Relaxed structures: Fm-3m Pd(111) on R-3 NaBiO3(0001)

4 cells of Pd(111) on 1 of NaBiO3(0001), with [01-1] along [1-210]; the film is strained by +1.2% and +1.2% in the plane and −1.0% along its normal. The learned potential PET-MAD placed the film on the substrate, for up to three pairs of terminations. DFT then relaxed up to 6 Å on each side of the interface, with the rest of the substrate held and the rest of the film rigid, and the same atoms of each slab alone.

The interface (Bi8Na8O24Pd24), relaxed in r2SCAN+rVV10:
64
Lattice="5.579 0 0 -2.7895 4.8316 0 0 0 46.08" pbc="T T F"
Na 2.788 4.829 7.008
O 3.466 0.036 7.736
O 1.089 1.809 7.736
O 3.814 2.981 7.736
Bi 0.001 3.22 8.831
Bi 2.79 1.61 9.001
O -1.004 1.847 10.106
O 1.691 3.036 10.107
O -0.684 4.776 10.107
Na 2.788 4.83 11.124
Na 0 3.221 11.996
O 3.917 0.163 12.988
O 0.973 1.358 12.988
O 3.479 3.31 12.988
Bi 2.789 1.61 13.999
Bi 0 0 14.35
O 1.817 0.253 15.36
O 4.452 1.447 15.36
O 2.1 3.132 15.36
Na 0 3.221 16.353
Na 2.789 1.61 17.206
O 0.69 1.7 18.199
O -1.662 3.384 18.199
O 0.973 4.579 18.199
Bi 0 0 19.209
Bi 0 3.221 19.56
O -0.69 1.521 20.57
O 1.817 3.474 20.57
O -1.128 4.668 20.57
Na 2.79 1.61 21.684
Na 0.001 0.002 22.293
O 3.808 0.276 23.654
O 1.126 1.399 23.656
O 3.438 3.162 23.656
Bi 0.002 3.223 24.373
Bi 2.792 1.612 24.864
Na 0.002 0.002 25.197
O -1.05 1.878 26.055
O 1.691 2.985 26.053
O -0.633 4.804 26.052
Pd 2.73 0.004 28.005
Pd 4.2 2.38 28.003
Pd 1.401 2.467 28
Pd 5.57 0.005 28.113
Pd 1.385 0.838 30.247
Pd 4.154 0.784 30.248
Pd -0.002 3.221 30.243
Pd 2.817 3.209 30.24
Pd 2.78 1.613 32.444
Pd -0.013 1.614 32.46
Pd -1.399 4.032 32.457
Pd 1.391 4.023 32.458
Pd 2.776 0.007 34.665
Pd 5.565 0.007 34.665
Pd 1.381 2.422 34.665
Pd 4.17 2.422 34.665
Pd 1.383 0.811 36.864
Pd 4.173 0.811 36.864
Pd -0.011 3.227 36.864
Pd 2.778 3.227 36.864
Pd -0.013 1.619 39.092
Pd 2.777 1.619 39.092
Pd -1.407 4.035 39.092
Pd 1.382 4.035 39.092

The strained slab of Fm-3m Pd(111) alone (Pd24), relaxed in r2SCAN+rVV10:
24
Lattice="5.579 0 0 -2.7895 4.8316 0 0 0 25.6" pbc="T T F"
Pd 5.571 0.001 7.275
Pd 1.388 2.417 7.277
Pd 4.175 2.415 7.276
Pd -0.009 4.829 7.275
Pd 1.387 0.805 9.502
Pd 4.177 0.805 9.503
Pd -0.006 3.22 9.505
Pd 2.782 3.221 9.504
Pd -0.006 1.61 11.699
Pd 2.783 1.609 11.699
Pd -1.401 4.026 11.7
Pd 1.389 4.027 11.7
Pd 1.39 2.415 13.898
Pd 4.18 2.415 13.898
Pd -0.005 4.83 13.898
Pd 2.785 4.83 13.898
Pd 1.393 0.804 16.098
Pd 4.182 0.804 16.098
Pd -0.002 3.219 16.098
Pd 2.787 3.219 16.098
Pd -0.003 1.612 18.325
Pd 2.786 1.612 18.325
Pd -1.398 4.027 18.325
Pd 1.391 4.027 18.325
